Relaxed surfaces of TaAlMn (Cmcm)

Miller indices refer to the conventional cell with roughly a = 5.1 Å, b = 8.7 Å, c = 8.1 Å. A slab's termination, or an adsorbate's site, needn't be the most stable one. Unless it was free, the lattice is the bulk crystal's, which may come from another functional.

A (110) slab (24 Al, 24 Mn and 24 Ta atoms), relaxed in r2SCAN:
72
Lattice="8.0906 0 0 0 10.0737 0 0 0 26.8255" pbc="T T F"
Al 6.068 2.368 7.34
Al 6.068 7.405 7.34
Ta 4.677 4.921 7.773
Ta 7.459 4.921 7.773
Ta 4.677 9.958 7.773
Ta 7.459 9.958 7.773
Al 2.023 3.723 8.06
Al 2.023 8.76 8.06
Mn 2.023 1.099 8.296
Mn 2.023 6.136 8.296
Mn 0.006 2.406 8.942
Mn 4.039 2.406 8.942
Mn 0.006 7.443 8.942
Mn 4.039 7.443 8.942
Mn 6.068 3.641 9.711
Mn 6.068 8.678 9.711
Al 6.068 1.129 9.786
Al 6.068 6.166 9.786
Al 2.023 2.457 10.502
Ta 0.492 4.937 10.489
Ta 3.553 4.937 10.489
Al 2.023 7.494 10.502
Ta 0.492 9.974 10.489
Ta 3.553 9.974 10.489
Ta 4.569 2.31 11.918
Ta 7.567 2.31 11.918
Al 6.068 4.799 11.888
Ta 4.569 7.347 11.918
Ta 7.567 7.347 11.918
Al 6.068 9.836 11.888
Al 2.023 1.168 12.674
Mn 2.023 3.635 12.692
Al 2.023 6.204 12.674
Mn 2.023 8.671 12.692
Mn 0 4.835 13.413
Mn 4.045 4.835 13.413
Mn 0 9.872 13.413
Mn 4.045 9.872 13.413
Mn 6.068 0.998 14.133
Mn 6.068 6.035 14.133
Al 6.068 3.465 14.151
Al 6.068 8.502 14.151
Ta 0.524 2.322 14.908
Ta 3.522 2.322 14.908
Al 2.023 4.871 14.938
Ta 0.524 7.359 14.908
Ta 3.522 7.359 14.908
Al 2.023 9.908 14.938
Al 6.068 2.176 16.323
Ta 4.538 4.733 16.336
Ta 7.598 4.733 16.336
Al 6.068 7.213 16.323
Ta 4.538 9.77 16.336
Ta 7.598 9.77 16.336
Al 2.023 3.504 17.039
Al 2.023 8.541 17.039
Mn 2.023 0.992 17.115
Mn 2.023 6.029 17.115
Mn 4.051 2.227 17.883
Mn 8.085 2.227 17.883
Mn 4.051 7.264 17.883
Mn 8.085 7.264 17.883
Mn 6.068 3.534 18.529
Mn 6.068 8.571 18.529
Al 6.068 0.91 18.765
Al 6.068 5.947 18.765
Ta 0.632 4.748 19.053
Ta 3.414 4.748 19.053
Ta 0.632 9.785 19.053
Ta 3.414 9.785 19.053
Al 2.023 2.265 19.486
Al 2.023 7.302 19.486

A (001) slab (16 Al, 16 Mn and 16 Ta atoms), relaxed in r2SCAN with the first 16 atoms held:
48
Lattice="5.1368 0 0 0 8.6656 0 0 0 29.5834" pbc="T T F"
Mn 0 0 12.02
Mn 2.568 4.333 12.02
Ta 2.568 1.388 12.545
Ta 0 5.721 12.545
Mn 0 1.388 14.043
Al 1.257 3.518 14.043
Al 3.88 3.518 14.043
Mn 2.568 5.721 14.043
Al 1.312 7.851 14.043
Al 3.825 7.851 14.043
Ta 2.568 1.388 15.541
Ta 0 5.721 15.541
Mn 0 0 16.065
Mn 2.568 4.333 16.065
Ta 0 2.945 16.59
Ta 2.568 7.278 16.59
Ta 2.568 1.468 7.704
Ta 0 5.801 7.704
Mn 0 0.118 7.753
Mn 2.568 4.451 7.753
Ta 0 2.987 8.563
Ta 2.568 7.319 8.563
Mn 2.568 2.939 9.894
Mn 0 7.272 9.894
Al 1.308 0.802 10.027
Al 3.828 0.802 10.027
Al 1.26 5.135 10.027
Al 3.877 5.135 10.027
Ta 0 2.942 11.499
Ta 2.568 7.275 11.499
Al 1.313 0.818 18.1
Al 3.823 0.818 18.1
Mn 2.568 2.939 18.051
Al 1.255 5.151 18.1
Al 3.882 5.151 18.1
Mn 0 7.272 18.051
Ta 0 2.95 19.559
Ta 2.568 7.283 19.559
Mn 2.568 4.237 20.084
Mn 0 8.569 20.084
Ta 2.568 1.383 20.663
Ta 0 5.715 20.663
Mn 0 1.405 21.937
Mn 2.568 5.738 21.937
Al 1.263 3.544 22.151
Al 3.874 3.544 22.151
Al 1.305 7.877 22.151
Al 3.831 7.877 22.151

A (101) slab (24 Al, 24 Mn and 24 Ta atoms), relaxed in r2SCAN:
72
Lattice="8.6656 0 0 0 9.5836 0 0 0 27.9098" pbc="T T F"
Mn 5.74 3.143 7.391
Al 3.489 3.942 8.344
Al 7.909 3.697 8.43
Al 5.327 8.442 8.443
Al 0.72 8.756 8.39
Mn 4.326 1.448 8.523
Ta 1.431 1.874 8.537
Mn 8.508 6.336 8.472
Ta 2.927 6.76 8.557
Ta 7.29 1.007 8.982
Ta 5.674 5.663 8.972
Mn 1.359 4.555 9.518
Mn 2.964 9.264 9.516
Ta 5.744 3.175 10.439
Ta 7.254 7.981 10.446
Al 0.829 0.295 10.693
Al 5.142 0.341 10.712
Mn 0.018 2.779 10.732
Al 3.508 5.078 10.684
Al 7.845 5.156 10.716
Mn 4.341 7.542 10.7
Ta 2.903 2.308 10.969
Ta 1.418 7.101 10.96
Mn 7.273 1.073 11.782
Mn 5.718 5.847 11.784
Ta 1.392 4.567 12.596
Ta 2.942 9.359 12.585
Al 5.139 1.706 12.843
Al 7.852 6.506 12.844
Al 0.815 1.738 12.905
Mn 4.344 4.127 12.875
Al 3.518 6.533 12.89
Mn 8.646 8.926 12.87
Ta 7.277 3.693 13.16
Ta 5.722 8.481 13.151
Mn 1.387 7.221 13.948
Mn 2.945 2.417 13.962
Ta 5.721 5.945 14.75
Ta 7.276 1.157 14.759
Mn 4.352 0.712 15.039
Al 0.815 3.105 15.02
Mn 8.654 5.51 15.035
Al 3.517 7.9 15.004
Al 5.146 3.132 15.066
Al 7.859 7.932 15.067
Ta 1.39 0.279 15.324
Ta 2.94 5.071 15.314
Mn 7.28 3.791 16.125
Mn 5.725 8.565 16.127
Ta 2.915 2.536 16.949
Ta 1.429 7.33 16.941
Mn 8.657 2.096 17.209
Al 5.152 4.481 17.193
Al 0.824 4.56 17.226
Mn 4.314 6.858 17.177
Al 3.503 9.343 17.216
Al 7.856 9.296 17.198
Ta 5.744 1.657 17.463
Ta 7.254 6.463 17.47
Mn 1.368 0.373 18.394
Mn 2.974 5.083 18.392
Ta 7.325 3.975 18.938
Ta 5.707 8.63 18.928
Ta 1.406 2.877 19.352
Mn 4.49 3.302 19.438
Ta 2.901 7.764 19.372
Mn 0.007 8.19 19.387
Al 3.612 0.882 19.519
Al 7.671 1.195 19.467
Al 5.089 5.941 19.479
Al 0.843 5.696 19.566
Mn 7.258 6.495 20.518

A (111) slab (24 Al, 24 Mn and 24 Ta atoms), relaxed in r2SCAN:
72
Lattice="9.5836 0 0 2.7534 9.6901 0 0 0 26.5342" pbc="T T F"
Mn 9.173 0.157 7.549
Al 2.325 0.744 7.718
Mn 3.087 3.066 7.718
Mn 4.316 7.957 7.729
Al 3.759 5.622 7.765
Ta 5.08 1.036 8.592
Ta 6.524 5.92 8.589
Al 7.29 3.105 8.818
Al 8.677 7.932 8.83
Ta 10.021 2.445 9.182
Ta 11.427 7.368 9.18
Mn 6.188 8.633 9.233
Mn 4.809 3.844 9.295
Al 2.312 4.594 9.678
Al 3.785 9.418 9.8
Ta 7.781 0.407 9.865
Ta 9.118 5.252 9.856
Ta 2.992 1.766 10.453
Ta 4.363 6.614 10.471
Mn 7.876 9.477 10.939
Al 5.815 2.201 10.985
Mn 6.499 4.634 10.957
Al 7.187 7.045 10.994
Mn 8.203 2.938 11.312
Mn 9.582 7.768 11.319
Mn 0.338 1.185 11.691
Al 1.047 3.653 11.678
Mn 11.292 6.019 11.66
Al 2.43 8.492 11.705
Ta 3.869 4.032 12.185
Ta 5.252 8.873 12.203
Ta 7.27 0.568 12.889
Al 4.459 1.216 12.877
Ta 8.657 5.416 12.893
Al 5.845 6.052 12.888
Mn 2.037 1.947 13.266
Mn 3.416 6.766 13.269
Al 9.191 2.661 13.647
Ta 6.38 3.297 13.643
Ta 7.767 8.146 13.646
Al 10.577 7.497 13.658
Ta 2.955 9.53 14.332
Ta 1.584 4.681 14.35
Al 3.024 0.221 14.83
Mn 5.115 7.528 14.844
Mn 3.745 2.694 14.875
Al 4.406 5.06 14.857
Mn 5.455 0.945 15.216
Mn 6.834 5.776 15.223
Al 7.849 1.668 15.541
Mn 8.538 4.079 15.578
Al 9.222 6.512 15.55
Mn 9.915 8.927 15.596
Ta 1.09 2.099 16.064
Ta 2.461 6.947 16.082
Ta 5.919 3.461 16.679
Ta 7.256 8.307 16.67
Al 4.422 8.985 16.735
Al 3.141 4.118 16.857
Mn 10.228 4.869 17.24
Mn 8.849 0.081 17.303
Ta 3.61 1.345 17.355
Ta 5.016 6.268 17.353
Al 6.36 0.781 17.705
Al 7.747 5.608 17.717
Ta 8.513 2.792 17.946
Ta 9.958 7.678 17.943
Mn 1.14 0.755 18.807
Al 1.694 3.09 18.77
Mn 2.366 5.647 18.817
Al 3.128 7.969 18.817
Mn 5.863 8.553 18.986

A (011) slab (32 Al, 32 Mn and 32 Ta atoms, net moment 10 μB), relaxed in r2SCAN with the first 36 atoms held:
96
Lattice="10.2737 0 0 0 11.8554 0 0 0 26.7275" pbc="T T F"
Al 1.312 4.737 11.329
Al 3.825 4.737 11.329
Al 6.449 4.737 11.329
Al 8.962 4.737 11.329
Ta 2.568 2.104 11.738
Ta 7.705 2.104 11.738
Ta 0 0.25 12.033
Ta 5.137 0.25 12.033
Al 1.257 9.473 12.441
Al 3.88 9.473 12.441
Al 6.393 9.473 12.441
Al 9.017 9.473 12.441
Mn 0 3.126 12.833
Mn 5.137 3.126 12.833
Ta 2.568 6.894 12.8
Ta 7.705 6.894 12.8
Mn 0 5.521 13.364
Mn 5.137 5.521 13.364
Mn 2.568 11.449 13.364
Mn 7.705 11.449 13.364
Ta 2.568 4.149 13.927
Ta 7.705 4.149 13.927
Mn 0 7.916 13.895
Mn 5.137 7.916 13.895
Al 1.257 1.57 14.286
Al 3.88 1.57 14.286
Al 6.393 1.57 14.286
Al 9.017 1.57 14.286
Ta 0 10.793 14.695
Ta 5.137 10.793 14.695
Ta 2.568 8.938 14.99
Ta 7.705 8.938 14.99
Al 1.312 6.306 15.398
Al 3.825 6.306 15.398
Al 6.449 6.306 15.398
Al 8.962 6.306 15.398
Mn 0 11.078 7.447
Mn 5.137 11.078 7.447
Mn 0 2.765 7.84
Mn 5.137 2.765 7.84
Al 1.26 7.936 8.341
Al 3.877 7.936 8.341
Al 6.397 7.936 8.341
Al 9.013 7.936 8.341
Ta 2.568 10.46 8.418
Ta 7.705 10.46 8.418
Ta 0 5.304 8.92
Ta 5.137 5.304 8.92
Ta 2.568 3.497 9.2
Ta 7.705 3.497 9.2
Al 1.294 0.844 9.423
Al 3.843 0.844 9.423
Al 6.431 0.844 9.423
Al 8.98 0.844 9.423
Mn 2.568 6.188 9.719
Mn 7.705 6.188 9.719
Ta 0 10.034 9.904
Ta 5.137 10.034 9.904
Mn 0 2.765 10.377
Mn 5.137 2.765 10.377
Mn 2.568 8.568 10.447
Mn 7.705 8.568 10.447
Mn 2.568 11.077 10.887
Mn 7.705 11.077 10.887
Ta 0 7.3 10.989
Ta 5.137 7.3 10.989
Ta 0 3.732 15.726
Ta 5.137 3.732 15.726
Mn 2.568 11.717 15.758
Mn 7.705 11.717 15.758
Mn 2.568 2.325 16.362
Mn 7.705 2.325 16.362
Mn 0 8.29 16.377
Mn 5.137 8.29 16.377
Ta 0 0.97 16.881
Ta 5.137 0.97 16.881
Mn 2.568 4.754 16.875
Mn 7.705 4.754 16.875
Al 1.283 10.239 17.348
Al 3.854 10.239 17.348
Al 6.42 10.239 17.348
Al 8.99 10.239 17.348
Ta 2.568 7.587 17.498
Ta 7.705 7.587 17.498
Ta 0 5.717 17.777
Ta 5.137 5.717 17.777
Ta 2.568 0.756 18.22
Ta 7.705 0.756 18.22
Al 1.243 3.197 18.409
Al 3.894 3.197 18.409
Al 6.379 3.197 18.409
Al 9.031 3.197 18.409
Mn 0 8.171 18.953
Mn 5.137 8.171 18.953
Mn 2.568 5.602 19.311
Mn 7.705 5.602 19.311
